Relaxed surfaces of K2LiFeF6 (Fm-3m)

Miller indices refer to the conventional cell with roughly a = 8.0 Å. A slab's termination, or an adsorbate's site, needn't be the most stable one. Unless it was free, the lattice is the bulk crystal's, which may come from another functional.

A (111) slab (36 F, 6 Fe, 12 K and 6 Li atoms), relaxed in r2SCAN:
60
Lattice="5.6431 0 0 0 9.7742 0 0 0 29.3828" pbc="T T F"
Li 2.822 4.885 8.34
K 2.822 1.46 8.938
F 1.365 4.076 8.858
F 4.278 4.076 8.858
F 0 1.712 8.955
F 2.822 6.521 8.952
K 0 6.67 9.038
F 1.461 8.892 9.034
F 4.182 8.892 9.034
Fe 0 3.249 10.009
Fe 2.822 8.145 10.093
K 0 0.014 11.148
F 0 4.852 11.126
F 1.39 2.508 11.151
F 4.253 2.508 11.151
F 1.461 7.306 11.233
F 4.182 7.306 11.233
F 2.822 9.726 11.242
K 2.822 4.884 11.356
Li 2.822 1.62 12.382
Li 0 6.526 12.39
F 1.368 0.812 13.548
F 4.275 0.812 13.548
K 0 3.26 13.515
K 2.822 8.142 13.536
F 2.822 3.298 13.585
F 1.445 5.659 13.596
F 4.198 5.659 13.596
F 0 8.193 13.56
Fe 0 0.012 14.656
Fe 2.822 4.875 14.727
F 0 1.589 15.797
F 1.453 4.075 15.835
F 4.19 4.075 15.835
K 0 6.519 15.847
F 2.822 6.468 15.823
F 1.376 9.003 15.787
F 4.267 9.003 15.787
K 2.822 1.627 15.868
Li 0 3.267 17.001
Li 2.822 8.135 16.993
K 0 0.003 18.027
F 0 4.935 18.141
F 1.361 7.355 18.15
F 4.283 7.355 18.15
F 1.432 2.379 18.232
F 4.211 2.379 18.232
K 2.822 4.873 18.235
F 2.822 0.035 18.257
Fe 0 6.516 19.29
Fe 2.822 1.638 19.374
F 1.361 5.769 20.349
F 4.283 5.769 20.349
K 2.822 7.991 20.345
F 2.822 3.175 20.428
K 0 3.427 20.445
F 0 8.14 20.431
F 1.457 0.811 20.525
F 4.186 0.811 20.525
Li 0 0.002 21.043

A (111) slab (36 F, 6 Fe, 12 K and 6 Li atoms), relaxed in r2SCAN with the first 20 atoms held:
60
Lattice="5.6431 0 0 0 9.7742 0 0 0 28.2309" pbc="T T F"
K 2.822 1.629 12.388
F 0 1.674 12.419
F 1.372 4.05 12.419
F 4.271 4.05 12.419
K 0 6.516 12.388
F 2.822 6.561 12.419
F 1.45 8.937 12.419
F 4.193 8.937 12.419
Fe 0 3.258 13.539
Fe 2.822 8.145 13.539
K 0 0 14.691
F 1.372 2.466 14.66
F 4.271 2.466 14.66
F 0 4.842 14.66
K 2.822 4.887 14.691
F 1.45 7.353 14.66
F 4.193 7.353 14.66
F 2.822 9.729 14.66
Li 2.822 1.629 15.843
Li 0 6.516 15.843
K 2.822 4.836 7.684
K 0 9.724 7.684
F 2.822 0.004 7.898
F 1.482 2.355 7.898
F 4.161 2.355 7.898
F 0 4.891 7.898
F 1.34 7.242 7.898
F 4.303 7.242 7.898
Fe 2.822 1.586 8.905
Fe 0 6.473 8.905
K 0 3.23 9.959
K 2.822 8.117 9.959
F 1.469 0.836 10.085
F 4.174 0.836 10.085
F 2.822 3.198 10.098
F 1.352 5.723 10.084
F 4.291 5.723 10.084
F 0 8.085 10.098
Li 2.822 4.844 11.106
Li 0 9.731 11.106
K 0 3.265 16.821
K 2.822 8.138 16.819
F 1.385 0.81 17.144
F 4.258 0.81 17.144
F 2.822 3.288 17.143
F 1.428 5.684 17.136
F 4.216 5.684 17.136
F 0 8.163 17.138
Fe 0 0 18.241
Fe 2.822 4.883 18.239
K 2.822 1.631 19.197
K 0 6.507 19.184
F 2.822 6.461 19.447
F 0 1.581 19.468
F 1.447 4.096 19.457
F 4.196 4.096 19.457
F 1.367 8.972 19.451
F 4.276 8.972 19.451
Li 0 3.256 19.921
Li 2.822 8.138 19.907

A (111) slab (36 F, 6 Fe, 12 K and 6 Li atoms, net moment 3.8 μB), relaxed in r2SCAN with the first 20 atoms held:
60
Lattice="5.6431 0 0 0 9.7742 0 0 0 28.2309" pbc="T T F"
K 2.822 1.629 12.388
F 0 1.674 12.419
F 1.372 4.05 12.419
F 4.271 4.05 12.419
K 0 6.516 12.388
F 2.822 6.561 12.419
F 1.45 8.937 12.419
F 4.193 8.937 12.419
Fe 0 3.258 13.539
Fe 2.822 8.145 13.539
K 0 0 14.691
F 1.372 2.466 14.66
F 4.271 2.466 14.66
F 0 4.842 14.66
K 2.822 4.887 14.691
F 1.45 7.353 14.66
F 4.193 7.353 14.66
F 2.822 9.729 14.66
Li 2.822 1.629 15.843
Li 0 6.516 15.843
K 2.822 4.841 7.685
K 0 9.728 7.685
F 2.822 0.011 7.9
F 1.481 2.362 7.895
F 4.162 2.362 7.895
F 0 4.898 7.9
F 1.34 7.249 7.895
F 4.303 7.249 7.895
Fe 2.822 1.591 8.905
Fe 0 6.478 8.905
K 0 3.232 9.956
K 2.822 8.119 9.956
F 1.47 0.838 10.09
F 4.173 0.838 10.09
F 2.822 3.198 10.095
F 1.352 5.725 10.09
F 4.291 5.725 10.09
F 0 8.085 10.095
Li 2.822 4.85 11.1
Li 0 9.738 11.1
K 0 3.254 16.816
K 2.822 8.147 16.816
F 2.822 3.25 17.122
F 1.432 5.705 17.132
F 4.211 5.705 17.132
F 1.337 0.76 17.166
F 4.306 0.76 17.166
F 0 8.234 17.178
Fe 2.822 4.885 18.235
Fe 0 9.771 18.233
K 2.822 1.621 19.146
K 0 6.514 19.179
F 0 1.539 19.352
F 1.454 4.068 19.448
F 4.19 4.068 19.448
F 1.346 9.007 19.358
F 4.297 9.007 19.358
F 2.822 6.49 19.464
Li 2.822 8.184 19.823
Li 0 3.215 19.858

A (221) slab (48 F, 8 Fe, 16 K and 8 Li atoms), relaxed in r2SCAN:
80
Lattice="5.6431 0 0 0 16.9294 0 0 0 27.5309" pbc="T T F"
F 1.404 1.536 7.935
F 4.239 1.536 7.935
Li 2.822 14.402 8.247
F 2.822 16.161 8.439
K 0 16.285 8.45
F 1.368 13.73 8.969
F 4.276 13.73 8.969
Fe 2.822 1.144 9.056
K 0 2.786 9.75
F 0 11.424 9.665
F 2.822 2.976 9.848
K 2.822 11.071 9.799
Fe 0 13.186 10.269
F 1.474 0.582 10.433
F 4.169 0.582 10.433
F 1.46 8.846 10.592
F 4.183 8.846 10.592
Li 2.822 4.623 10.853
F 0 15.04 10.954
K 2.822 15.132 11.109
F 2.822 6.501 11.177
K 0 6.745 11.22
F 1.387 12.76 11.572
F 4.256 12.76 11.572
Li 0 0.042 11.699
F 1.32 4.256 11.808
F 4.323 4.256 11.808
Fe 2.822 8.396 11.808
K 0 10.34 12.337
K 2.822 1.856 12.444
F 2.822 10.263 12.449
F 0 1.956 12.482
Li 2.822 12.181 13.037
F 1.431 16.442 13.126
F 4.212 16.442 13.126
Fe 0 3.77 13.151
F 1.465 7.932 13.155
F 4.178 7.932 13.155
K 0 14.06 13.589
F 2.822 14.175 13.712
F 0 5.576 13.819
K 2.822 5.691 13.942
F 1.39 3.309 14.404
F 4.253 3.309 14.404
F 1.356 11.819 14.376
F 4.287 11.819 14.376
Fe 2.822 15.981 14.38
Li 0 7.571 14.494
F 2.822 0.865 15.048
K 0 0.966 15.087
F 0 9.488 15.082
K 2.822 9.411 15.194
Fe 0 11.355 15.723
F 1.502 15.494 15.723
F 4.142 15.494 15.723
Li 2.822 2.779 15.832
F 1.435 6.991 15.959
F 4.208 6.991 15.959
K 2.822 13.005 16.311
K 0 4.619 16.422
F 0 13.25 16.355
F 2.822 4.711 16.577
Li 0 15.127 16.678
F 1.362 10.904 16.939
F 4.281 10.904 16.939
F 1.348 2.239 17.098
F 4.296 2.239 17.098
Fe 2.822 6.565 17.262
K 0 8.68 17.732
F 0 16.775 17.683
K 2.822 0.036 17.781
F 2.822 8.327 17.866
Fe 0 1.678 18.475
F 1.454 6.021 18.562
F 4.189 6.021 18.562
K 2.822 3.466 19.081
F 0 3.59 19.091
Li 0 5.349 19.284
F 1.418 1.285 19.596
F 4.225 1.285 19.596

A (100) slab (24 F, 4 Fe, 8 K and 4 Li atoms), relaxed in r2SCAN:
40
Lattice="5.6431 0 0 0 5.6431 0 0 0 31.5212" pbc="T T F"
F 2.822 2.822 7.788
K 2.822 0 7.945
F 1.463 1.402 9.739
F 4.18 1.402 9.739
Fe 2.822 2.822 9.68
F 1.463 4.241 9.739
F 4.18 4.241 9.739
Li 0 0 9.993
F 2.822 2.822 11.649
K 0 2.822 11.685
F 0 0 11.844
K 2.822 0 11.773
Li 2.822 2.822 13.724
Fe 0 0 13.788
F 1.371 1.371 13.763
F 4.272 1.371 13.763
F 1.371 4.272 13.763
F 4.272 4.272 13.763
F 0 0 15.717
K 2.822 0 15.767
K 0 2.822 15.754
F 2.822 2.822 15.804
Fe 2.822 2.822 17.733
Li 0 0 17.797
F 1.451 1.451 17.758
F 4.193 1.451 17.758
F 1.451 4.193 17.758
F 4.193 4.193 17.758
K 0 2.822 19.748
F 2.822 2.822 19.677
K 2.822 0 19.836
F 0 0 19.872
Li 2.822 2.822 21.528
Fe 0 0 21.841
F 1.359 1.419 21.782
F 4.284 1.419 21.782
F 1.359 4.224 21.782
F 4.284 4.224 21.782
K 0 2.822 23.576
F 0 0 23.733

A (110) slab (24 F, 4 Fe, 8 K and 4 Li atoms), relaxed in r2SCAN:
40
Lattice="5.6431 0 0 0 7.9806 0 0 0 26.7683" pbc="T T F"
F 1.406 3.99 7.894
F 4.238 3.99 7.894
K 0 2.158 9.116
Fe 2.822 3.99 9.079
K 0 5.822 9.116
F 2.822 1.966 9.188
F 2.822 6.014 9.188
Li 2.822 0 9.496
F 1.322 0 10.528
F 4.321 0 10.528
F 1.472 3.99 10.568
F 4.171 3.99 10.568
Li 0 3.99 11.937
Fe 0 0 11.96
F 0 1.934 11.963
K 2.822 2.057 11.971
K 2.822 5.924 11.971
F 0 6.047 11.963
F 1.389 0 13.294
F 4.254 0 13.294
F 1.433 3.99 13.474
F 4.21 3.99 13.474
Li 2.822 0 14.832
K 0 1.933 14.797
F 2.822 2.057 14.806
Fe 2.822 3.99 14.808
F 2.822 5.924 14.806
K 0 6.047 14.797
F 1.35 0 16.2
F 4.293 0 16.2
F 1.499 3.99 16.241
F 4.144 3.99 16.241
Li 0 3.99 17.273
F 0 2.024 17.58
F 0 5.956 17.58
Fe 0 0 17.689
K 2.822 1.832 17.652
K 2.822 6.149 17.652
F 1.416 0 18.874
F 4.227 0 18.874
